Relaxed structures: Pnma LaGaO3(001) on I-42d CuGaS2(110)

2 cells of LaGaO3(001) on 2 of CuGaS2(110), with [010] along [1-10]; the film is strained by −3.5% and −4.7% in the plane and +3.2% along its normal. The learned potential PET-MAD placed the film on the substrate, for up to three pairs of terminations. DFT then relaxed up to 6 Å on each side of the interface, with the rest of the substrate held and the rest of the film rigid, and the same atoms of each slab alone.

The interface (24 Cu, 52 Ga, 28 La, 84 O and 48 S atoms), relaxed in r2SCAN+rVV10:
236
Lattice="4.3727 6.0972 0 -8.5019 6.0972 0 0 0 56" pbc="T T F"
S -3.189 2.337 7.064
S -5.254 8.434 7.064
S -7.486 5.406 7.388
S -1.048 5.406 7.388
Cu -1.369 3.237 7.917
Ga -5.573 6.471 7.909
Ga 0.864 6.471 7.909
Cu -3.434 9.334 7.917
Cu -6.149 8.968 9.085
Cu 0.289 8.968 9.085
S 0.088 2.283 9.296
S -4.242 5.25 9.263
S 2.195 5.25 9.263
Ga -2.126 6.092 9.261
Ga 4.312 6.092 9.261
S -1.976 8.38 9.296
S -3.174 2.287 11.13
Ga -1.013 3.061 11.14
S -7.455 5.346 11.147
S -1.018 5.346 11.147
Cu -5.294 6.093 11.125
Cu 1.143 6.093 11.125
S -5.239 8.384 11.13
Ga -3.078 9.158 11.14
Cu 0 0 13.016
S 0.029 2.285 13.018
Ga -4.251 3.049 13.016
Ga 2.186 3.049 13.016
S -4.22 5.337 13.014
S 2.218 5.337 13.014
Cu -2.065 6.097 13.016
S -2.035 8.382 13.018
S -3.187 2.288 14.893
Cu -1.032 3.049 14.892
S -1.003 5.334 14.89
Ga -5.283 6.097 14.892
Ga 1.154 6.097 14.892
S -5.252 8.385 14.893
Cu -3.097 9.146 14.892
S -3.067 11.431 14.89
Ga 0 0 16.767
S 0.031 2.288 16.766
Cu -4.251 3.049 16.767
Cu 2.186 3.049 16.767
S -4.221 5.334 16.769
S 2.216 5.334 16.769
Ga -2.065 6.097 16.767
S -2.033 8.385 16.766
Ga -1.032 3.049 18.643
S -7.438 5.337 18.645
S -1.001 5.337 18.645
Cu -5.283 6.097 18.643
Cu 1.154 6.097 18.643
S -5.254 8.382 18.642
S 1.183 8.382 18.642
Ga -3.097 9.146 18.643
Cu 0 0 20.519
S 0.029 2.285 20.521
Ga -4.251 3.049 20.519
Ga 2.186 3.049 20.519
S -4.22 5.337 20.517
S 2.218 5.337 20.517
Cu -2.065 6.097 20.519
S -2.035 8.382 20.521
S -3.187 2.288 22.397
Cu -1.032 3.049 22.395
S -1.003 5.334 22.393
Ga -5.283 6.097 22.395
Ga 1.154 6.097 22.395
S -5.252 8.385 22.397
Cu -3.097 9.146 22.395
S -3.067 11.431 22.393
S 0.045 2.277 24.231
Cu -4.248 3.054 24.273
S -4.227 5.334 24.266
S 2.207 5.324 24.28
Ga -2.069 6.102 24.274
Ga 4.362 6.083 24.275
S -2.028 8.393 24.276
Cu -6.31 9.142 24.273
Ga -1.034 3.061 26.074
Cu -5.323 6.075 26.131
S 1.203 8.326 26.115
S -5.238 8.365 26.14
S -1.015 5.344 26.163
Cu 1.161 6.041 26.184
Ga -3.094 9.146 26.151
S -3.106 11.436 26.183
S 0.102 2.295 27.899
S -4.249 5.278 27.945
Ga 0.126 9.121 27.943
Ga 2.28 3.194 27.96
Cu -2.148 6.111 28.048
Cu 4.236 6.112 28.043
S -2.066 8.399 28.066
S 2.094 5.41 28.156
O 0.861 8.428 29.554
O -5.399 8.661 29.558
O -1.038 5.511 29.739
O -3.258 11.386 29.733
La -1.313 3.255 30.312
La -5.586 6.285 30.297
O 0.863 1.692 30.615
O -3.347 4.681 30.74
La 0.867 6.291 30.819
La -3.393 9.347 30.831
Ga -0.204 0.173 30.964
Ga -4.48 3.229 30.996
Ga 1.924 3.187 30.996
Ga -2.303 6.217 30.974
O -1.4 7.919 31.123
O 2.875 4.842 31.186
O -1.431 1.351 31.891
O 0.425 3.965 31.91
O -5.701 4.398 31.906
O -3.817 7.006 31.887
O -5.812 8.624 32.549
O -3.641 2.678 32.555
O -1.569 5.636 32.605
O -7.89 5.789 32.587
O 0.954 6.223 33.291
O -3.319 9.29 33.283
Ga -4.48 7.806 33.638
Ga 1.959 7.81 33.64
Ga -2.301 10.874 33.646
La 0.729 1.774 33.684
La 3.044 4.726 33.735
La -3.519 4.81 33.661
Ga -0.236 4.772 33.652
La -1.21 7.778 33.737
O -1.324 3.239 34.02
O -5.557 6.277 34.031
O 1.041 4.116 34.98
O 2.975 6.821 34.986
O -3.205 7.169 34.975
O -1.287 9.867 34.989
O -1.015 5.677 35.24
O 0.826 8.271 35.214
O -5.276 8.727 35.219
O -3.422 11.318 35.225
O 0.835 1.694 36.087
O -3.416 4.743 36.087
Ga 1.914 3.227 36.51
La -1.346 3.251 36.506
La 0.92 6.248 36.516
La -5.597 6.3 36.506
Ga -2.337 6.275 36.51
Ga 4.1 6.275 36.509
La -3.331 9.296 36.516
Ga -0.151 9.323 36.509
O 2.995 4.757 36.932
O -1.256 7.806 36.932
O 0.616 3.8 37.843
O -3.635 6.849 37.843
O -1.219 1.202 37.861
O -5.47 4.251 37.861
O -3.344 2.726 38
O -1.509 5.325 38.02
O -7.595 5.775 38
O -5.76 8.374 38.02
O 0.87 6.282 38.93
O -3.381 9.33 38.93
La 3.045 4.723 39.348
La -1.206 7.771 39.348
La 0.781 1.726 39.359
La -3.47 4.775 39.359
Ga -0.211 4.75 39.353
Ga -4.462 7.799 39.353
Ga 1.975 7.799 39.353
Ga -2.276 10.848 39.353
O -1.291 3.218 39.776
O -5.542 6.266 39.776
O 1.086 4.173 40.684
O 2.923 6.772 40.703
O -3.164 7.222 40.684
O -1.328 9.821 40.703
O 0.798 8.296 40.846
O -3.453 11.345 40.846
O -1.039 5.699 40.864
O -5.29 8.747 40.864
O 0.835 1.694 41.773
O -3.416 4.743 41.773
Ga 1.914 3.227 42.196
La -1.346 3.251 42.192
La 0.92 6.248 42.202
La -5.597 6.3 42.192
Ga -2.337 6.275 42.196
Ga 4.1 6.275 42.195
La -3.331 9.296 42.202
Ga -0.151 9.323 42.195
O 2.995 4.757 42.618
O -1.256 7.806 42.618
O -1.219 1.202 43.547
O 0.616 3.8 43.529
O -5.47 4.251 43.547
O -3.635 6.849 43.529
O -3.342 2.74 43.684
O -1.515 5.319 43.7
O -7.593 5.788 43.684
O -5.766 8.368 43.7
O 0.837 6.304 44.637
O -3.414 9.353 44.637
La 3.055 4.714 45.009
Ga -0.225 4.754 45.036
Ga -4.476 7.803 45.036
La -1.196 7.763 45.009
Ga 1.967 7.805 45.037
Ga -2.284 10.854 45.037
La 0.805 1.707 45.094
La -3.446 4.755 45.094
O -1.263 3.193 45.44
O -5.514 6.242 45.44
O 1.099 4.129 46.274
O 2.975 6.754 46.283
O -3.152 7.177 46.274
O -1.276 9.803 46.283
O -1.118 5.646 46.581
O 0.831 8.368 46.574
O -5.369 8.695 46.581
O -3.42 11.416 46.574
O 0.952 1.603 47.806
O -3.299 4.652 47.806
La -1.292 3.213 47.873
Ga 1.835 3.37 47.854
La -5.543 6.262 47.873
Ga 3.936 6.299 47.857
Ga -2.416 6.418 47.854
Ga -0.315 9.348 47.857
La 0.894 6.263 48.001
La -3.357 9.312 48.001
O 3.223 4.594 48.418
O -1.028 7.642 48.418
O -1.625 1.222 48.928
O 0.491 4.173 48.924
O -5.876 4.271 48.928
O -3.76 7.221 48.924

The strained slab of Pnma LaGaO3(001) alone (28 Ga, 28 La and 84 O atoms), relaxed in r2SCAN+rVV10:
140
Lattice="4.3727 6.0972 0 -8.5019 6.0972 0 0 0 33.6" pbc="T T F"
O -0.921 5.328 7.24
O 1.193 8.272 7.236
O -5.172 8.377 7.24
O -3.058 11.32 7.236
O 0.618 1.838 7.757
O -3.633 4.887 7.756
La -1.317 3.225 8.131
La -5.567 6.274 8.13
Ga -0.111 0.138 8.303
Ga 1.993 3.075 8.306
Ga -4.361 3.187 8.303
Ga -2.258 6.124 8.306
La 0.881 6.267 8.271
La -3.37 9.315 8.271
O 2.878 4.836 8.353
O -1.373 7.884 8.354
O -1.258 1.12 9.567
O 0.692 3.85 9.559
O -5.509 4.169 9.567
O -3.559 6.898 9.559
O -3.402 2.734 9.877
O -1.519 5.37 9.886
O -7.654 5.781 9.878
O -5.77 8.419 9.886
O 0.841 6.296 10.713
O -3.409 9.345 10.713
La 0.775 1.727 11.146
Ga -0.198 4.739 11.117
La 3.027 4.732 11.059
La -3.476 4.776 11.146
Ga -4.449 7.788 11.117
La -1.224 7.781 11.059
Ga 1.982 7.782 11.115
Ga -2.268 10.831 11.115
O -1.253 3.182 11.51
O -5.504 6.231 11.509
O 1.1 4.171 12.438
O -3.151 7.219 12.438
O 2.929 6.743 12.451
O -1.322 9.791 12.45
O -1.046 5.669 12.637
O 0.817 8.291 12.623
O -5.297 8.717 12.637
O -3.434 11.339 12.623
O 0.833 1.688 13.533
O -3.418 4.737 13.533
La -1.348 3.245 13.951
Ga 1.912 3.221 13.956
La 0.918 6.242 13.962
La -5.599 6.294 13.951
Ga -2.339 6.269 13.956
Ga 4.098 6.269 13.954
La -3.333 9.29 13.962
Ga -0.153 9.318 13.954
O 2.993 4.752 14.377
O -1.258 7.8 14.377
O -1.221 1.196 15.306
O 0.614 3.795 15.288
O -5.472 4.245 15.306
O -3.637 6.843 15.288
O -3.346 2.72 15.446
O -7.597 5.769 15.446
O -1.511 5.32 15.465
O -5.762 8.368 15.465
O 0.868 6.276 16.376
O -3.383 9.325 16.376
La 0.779 1.721 16.804
Ga -0.213 4.745 16.798
La 3.043 4.717 16.793
La -3.472 4.769 16.804
Ga -4.464 7.793 16.798
La -1.208 7.766 16.793
Ga 1.973 7.793 16.799
Ga -2.278 10.842 16.799
O -1.293 3.212 17.221
O -5.544 6.261 17.221
O 1.084 4.167 18.129
O 2.921 6.767 18.148
O -3.167 7.216 18.129
O -1.33 9.815 18.148
O -1.041 5.693 18.309
O 0.796 8.29 18.291
O -5.292 8.741 18.309
O -3.455 11.339 18.291
O 0.833 1.688 19.218
O -3.418 4.737 19.218
La -1.348 3.245 19.637
Ga 1.912 3.221 19.641
La 0.918 6.242 19.648
La -5.599 6.294 19.637
Ga -2.339 6.269 19.641
Ga 4.098 6.269 19.64
La -3.333 9.29 19.648
Ga -0.153 9.318 19.64
O 2.993 4.752 20.063
O -1.258 7.8 20.063
O -1.221 1.196 20.992
O 0.614 3.795 20.974
O -5.472 4.245 20.992
O -3.637 6.843 20.974
O -3.344 2.734 21.129
O -1.517 5.314 21.146
O -7.595 5.783 21.129
O -5.768 8.362 21.146
O 0.835 6.298 22.082
O -3.416 9.347 22.082
La 0.803 1.701 22.54
La -3.448 4.75 22.54
Ga -0.227 4.748 22.481
La 3.053 4.708 22.454
Ga -4.478 7.797 22.481
La -1.198 7.757 22.454
Ga 1.965 7.799 22.482
Ga -2.286 10.848 22.482
O -1.265 3.187 22.885
O -5.516 6.236 22.885
O 1.097 4.123 23.72
O 2.973 6.748 23.729
O -3.154 7.172 23.72
O -1.278 9.797 23.729
O -1.12 5.641 24.026
O 0.829 8.362 24.019
O -5.371 8.689 24.026
O -3.422 11.411 24.019
O 0.95 1.597 25.252
La -1.294 3.207 25.318
Ga 1.833 3.364 25.299
O -3.301 4.646 25.252
La -5.545 6.256 25.318
Ga 3.933 6.293 25.302
Ga -2.418 6.412 25.299
Ga -0.317 9.342 25.302
La 0.892 6.258 25.447
La -3.359 9.306 25.447
O 3.221 4.588 25.863
O -1.03 7.636 25.863
O -1.627 1.216 26.373
O 0.489 4.167 26.37
O -5.878 4.265 26.373
O -3.762 7.216 26.37

The interface (24 Cu, 52 Ga, 28 La, 84 O and 48 S atoms), relaxed in r2SCAN+rVV10:
236
Lattice="4.3727 6.0972 0 -8.5019 6.0972 0 0 0 56" pbc="T T F"
S -3.189 2.337 6.93
S -5.254 8.434 6.93
S -7.486 5.406 7.254
S -1.048 5.406 7.254
Cu -1.369 3.237 7.783
Ga -5.573 6.471 7.775
Ga 0.864 6.471 7.775
Cu -3.434 9.334 7.783
Cu -6.149 8.968 8.951
Cu 0.289 8.968 8.951
S -4.242 5.25 9.129
S 2.195 5.25 9.129
Ga -2.126 6.092 9.127
Ga 4.312 6.092 9.127
S 0.088 2.283 9.162
S -1.976 8.38 9.162
S -3.174 2.287 10.996
Ga -1.013 3.061 11.006
S -7.455 5.346 11.013
S -1.018 5.346 11.013
Cu -5.294 6.093 10.991
Cu 1.143 6.093 10.991
S -5.239 8.384 10.996
Ga -3.078 9.158 11.006
Cu 0 0 12.882
S 0.029 2.285 12.884
Ga -4.251 3.049 12.882
Ga 2.186 3.049 12.882
S -4.22 5.337 12.88
S 2.218 5.337 12.88
Cu -2.065 6.097 12.882
S -2.035 8.382 12.884
S -3.187 2.288 14.759
Cu -1.032 3.049 14.758
S -1.003 5.334 14.756
Ga -5.283 6.097 14.758
Ga 1.154 6.097 14.758
S -5.252 8.385 14.759
Cu -3.097 9.146 14.758
S -3.067 11.431 14.756
Ga 0 0 16.633
S 0.031 2.288 16.632
Cu -4.251 3.049 16.633
Cu 2.186 3.049 16.633
S -4.221 5.334 16.635
S 2.216 5.334 16.635
Ga -2.065 6.097 16.633
S -2.033 8.385 16.632
Ga -1.032 3.049 18.509
S -7.438 5.337 18.511
S -1.001 5.337 18.511
Cu -5.283 6.097 18.509
Cu 1.154 6.097 18.509
S -5.254 8.382 18.508
S 1.183 8.382 18.508
Ga -3.097 9.146 18.509
Cu 0 0 20.385
S 0.029 2.285 20.387
Ga -4.251 3.049 20.385
Ga 2.186 3.049 20.385
S -4.22 5.337 20.383
S 2.218 5.337 20.383
Cu -2.065 6.097 20.385
S -2.035 8.382 20.387
S -3.187 2.288 22.263
Cu -1.032 3.049 22.261
S -1.003 5.334 22.259
Ga -5.283 6.097 22.261
Ga 1.154 6.097 22.261
S -5.252 8.385 22.263
Cu -3.097 9.146 22.261
S -3.067 11.431 22.259
S 0.047 2.287 24.113
Cu -4.241 3.06 24.149
S -4.234 5.345 24.146
S 2.23 5.315 24.128
Ga -8.494 6.097 24.149
Ga -2.079 6.115 24.114
S -2.024 8.405 24.121
Cu -6.3 9.13 24.158
Ga -1.039 3.055 25.969
S -0.983 5.336 25.966
Cu -5.291 6.104 26.032
Cu 1.176 6.068 25.983
S 1.215 8.335 25.997
S -5.227 8.392 26.043
Ga -3.088 9.191 25.99
S -7.468 5.371 26.072
Cu -2.452 6.219 27.373
S 0.07 2.289 27.793
Ga 2.185 3.222 27.808
Cu 4.117 6.116 27.795
S -2.034 8.385 27.836
Ga 0.109 9.152 27.794
S -4.354 5.261 27.922
S 1.959 5.44 28.02
O -5.866 8.902 29.592
O 0.434 8.742 29.661
O -3.893 11.892 29.862
O -3.282 7.048 30.07
O -1.468 3.513 30.364
La 0.632 1.832 30.69
La -3.784 4.988 30.765
O -5.812 6.383 30.779
Ga -4.725 7.957 30.844
Ga -2.686 2.039 30.893
La 2.755 4.908 30.859
O 0.558 6.339 31.041
La -1.536 7.995 30.97
Ga -2.653 11.113 31.039
Ga -0.556 4.877 31.118
O -3.607 9.504 31.215
O -1.385 1.183 31.916
O -5.653 4.192 32.174
O -1.855 5.584 32.222
O -6.036 8.633 32.241
O -3.477 2.689 32.486
O 0.309 4.008 32.492
O -7.782 5.759 32.605
O -3.944 7.225 32.667
O 2.653 4.979 33.355
O -1.493 7.944 33.42
La 0.596 6.441 33.742
La -3.656 9.474 33.733
La -1.614 3.395 33.839
Ga 1.629 3.393 33.758
Ga 3.814 6.416 33.802
La -5.838 6.482 33.762
Ga -2.654 6.464 33.808
Ga -0.436 9.482 33.773
O 0.458 1.894 34.156
O -3.729 4.903 34.159
O -1.335 5.807 35.074
O 2.53 7.035 35.114
O -5.596 8.885 35.09
O 0.434 8.518 35.233
O -1.702 10.054 35.158
O 0.789 4.327 35.296
O -3.868 11.577 35.285
O -3.437 7.345 35.375
O -1.594 3.389 36.199
O -5.845 6.437 36.199
La 0.476 1.897 36.618
La -3.775 4.946 36.618
Ga -0.515 4.921 36.622
La 2.742 4.894 36.628
La -1.509 7.942 36.628
Ga -4.766 7.97 36.622
Ga 1.671 7.97 36.621
Ga -2.58 11.018 36.621
O 0.566 6.452 37.044
O -3.685 9.501 37.044
O -3.648 2.897 37.972
O -1.813 5.495 37.955
O -7.899 5.946 37.972
O -6.064 8.544 37.955
O -1.522 1.372 38.112
O 0.313 3.972 38.132
O -5.773 4.421 38.112
O -3.938 7.02 38.132
O 2.692 4.928 39.042
O -1.559 7.976 39.042
La -1.648 3.421 39.47
Ga 1.611 3.397 39.465
Ga -2.64 6.445 39.465
La 0.616 6.418 39.459
Ga 3.797 6.445 39.465
La -5.899 6.47 39.47
La -3.635 9.466 39.459
Ga -0.454 9.494 39.465
O 0.531 1.864 39.887
O -3.72 4.913 39.887
O -1.343 5.868 40.795
O 0.494 8.467 40.814
O -5.594 8.916 40.795
O -3.757 11.516 40.814
O 0.783 4.345 40.975
O 2.62 6.942 40.958
O -3.468 7.393 40.975
O -1.631 9.991 40.958
O -1.594 3.389 41.885
O -5.845 6.437 41.885
La 0.476 1.897 42.303
La -3.775 4.946 42.303
Ga -0.515 4.921 42.308
La 2.742 4.894 42.314
La -1.509 7.942 42.314
Ga -4.766 7.97 42.308
Ga 1.671 7.97 42.306
Ga -2.58 11.018 42.306
O 0.566 6.452 42.729
O -3.685 9.501 42.729
O -1.813 5.495 43.64
O -6.064 8.544 43.64
O -1.489 1.353 43.705
O -3.648 2.897 43.658
O -5.74 4.402 43.705
O -7.899 5.946 43.658
O 0.317 4.016 43.855
O -3.934 7.065 43.855
O 2.716 4.911 44.76
O -1.535 7.96 44.76
La 0.575 6.429 45.11
Ga 3.787 6.444 45.144
La -3.676 9.478 45.11
Ga -0.464 9.493 45.144
La -1.647 3.393 45.178
Ga 1.598 3.402 45.16
La -5.898 6.442 45.178
Ga -2.653 6.451 45.16
O 0.511 1.868 45.514
O -3.74 4.916 45.514
O -1.33 5.737 46.321
O 2.479 7.108 46.342
O -5.581 8.786 46.321
O -1.772 10.157 46.342
O 0.768 4.268 46.824
O -3.482 7.316 46.824
O 0.408 8.61 46.754
O -3.843 11.659 46.754
O -1.614 3.389 47.834
O -5.865 6.438 47.834
La 0.52 1.873 47.956
La -3.731 4.921 47.956
Ga -0.641 5.078 47.953
Ga 1.804 7.802 47.953
Ga -4.892 8.127 47.953
Ga -2.447 10.851 47.953
La 2.719 4.92 48.195
La -1.532 7.968 48.195
O 0.569 6.462 48.466
O -3.682 9.511 48.466
O -1.223 0.928 49.069
O -5.473 3.977 49.069
O -1.976 5.853 49.065
O -6.227 8.902 49.065

The strained slab of Pnma LaGaO3(001) alone (28 Ga, 28 La and 84 O atoms), relaxed in r2SCAN+rVV10:
140
Lattice="4.3727 6.0972 0 -8.5019 6.0972 0 0 0 33.6" pbc="T T F"
O 0.93 3.991 7.212
O -3.321 7.04 7.212
O 0.213 8.905 7.202
O -4.038 11.953 7.202
O -1.606 3.388 7.84
O -5.857 6.437 7.84
La 0.509 1.871 8.068
La -3.742 4.92 8.068
Ga -0.393 4.766 8.322
La 2.701 4.92 8.295
Ga -4.644 7.815 8.322
La -1.55 7.968 8.295
Ga 1.541 8.126 8.311
Ga -2.71 11.174 8.311
O 0.581 6.447 8.428
O -3.67 9.496 8.428
O -1.802 5.597 9.421
O -6.052 8.646 9.421
O -1.429 1.205 9.454
O -5.68 4.254 9.454
O -3.514 2.694 9.941
O -7.765 5.742 9.941
O 0.287 4.118 9.969
O -3.964 7.167 9.969
O 2.695 4.926 10.749
O -1.556 7.975 10.749
Ga 1.617 3.396 11.114
Ga -2.633 6.445 11.114
Ga 3.795 6.444 11.111
La 0.598 6.451 11.069
La -3.654 9.5 11.069
Ga -0.456 9.493 11.111
La -1.617 3.4 11.159
La -5.867 6.449 11.159
O 0.515 1.875 11.483
O -3.736 4.924 11.483
O -1.325 5.806 12.386
O -5.576 8.854 12.386
O 2.537 7.042 12.467
O -1.714 10.091 12.467
O 0.393 8.539 12.611
O -3.858 11.588 12.611
O 0.81 4.295 12.695
O -3.441 7.343 12.695
O -1.599 3.393 13.537
O -5.849 6.441 13.537
La 0.472 1.901 13.956
La -3.779 4.95 13.956
Ga -0.519 4.925 13.96
La 2.738 4.898 13.966
La -1.513 7.946 13.966
Ga -4.77 7.974 13.96
Ga 1.667 7.973 13.959
Ga -2.584 11.022 13.959
O 0.562 6.456 14.382
O -3.689 9.505 14.382
O -3.653 2.901 15.311
O -1.817 5.499 15.293
O -7.904 5.95 15.311
O -6.068 8.548 15.293
O -1.527 1.376 15.45
O 0.309 3.976 15.47
O -5.778 4.425 15.45
O -3.942 7.024 15.47
O 2.688 4.932 16.38
O -1.563 7.981 16.38
La -1.652 3.425 16.809
Ga 1.606 3.401 16.803
Ga -2.645 6.449 16.803
La 0.612 6.422 16.798
Ga 3.793 6.449 16.803
La -5.903 6.474 16.809
La -3.639 9.47 16.798
Ga -0.458 9.498 16.803
O 0.526 1.868 17.226
O -3.724 4.917 17.226
O -1.347 5.872 18.134
O -5.598 8.92 18.134
O 0.489 8.471 18.153
O -3.761 11.52 18.153
O 0.778 4.349 18.314
O 2.615 6.946 18.296
O -3.473 7.397 18.314
O -1.636 9.995 18.296
O -1.599 3.393 19.223
O -5.849 6.441 19.223
La 0.472 1.901 19.642
La -3.779 4.95 19.642
Ga -0.519 4.925 19.646
Ga -4.77 7.974 19.646
Ga 1.667 7.973 19.645
Ga -2.584 11.022 19.645
La 2.738 4.898 19.652
La -1.513 7.946 19.652
O 0.562 6.456 20.068
O -3.689 9.505 20.068
O -1.494 1.357 21.043
O -3.653 2.901 20.997
O -5.745 4.405 21.043
O -1.817 5.499 20.979
O -7.904 5.95 20.997
O -6.068 8.548 20.979
O 0.313 4.02 21.193
O -3.938 7.069 21.193
O 2.711 4.915 22.098
O -1.54 7.964 22.098
La 0.57 6.433 22.448
La -3.681 9.482 22.448
La -1.651 3.397 22.517
Ga 1.593 3.406 22.498
La -5.902 6.446 22.517
Ga 3.783 6.448 22.482
Ga -2.657 6.455 22.498
Ga -0.468 9.497 22.482
O 0.507 1.871 22.853
O -3.744 4.92 22.853
O -1.335 5.742 23.66
O 2.474 7.112 23.681
O -5.586 8.79 23.66
O -1.777 10.161 23.681
O 0.403 8.614 24.093
O -3.848 11.663 24.093
O 0.764 4.272 24.162
O -3.487 7.32 24.162
O -1.619 3.393 25.172
O -5.87 6.442 25.172
La 0.516 1.877 25.295
La -3.735 4.925 25.295
Ga -0.646 5.082 25.291
Ga 1.8 7.806 25.292
Ga -4.897 8.131 25.291
Ga -2.451 10.855 25.292
La 2.714 4.923 25.534
La -1.537 7.972 25.534
O 0.565 6.466 25.804
O -3.686 9.514 25.804
O -1.227 0.932 26.407
O -5.478 3.981 26.407
O -1.981 5.857 26.404
O -6.232 8.906 26.404
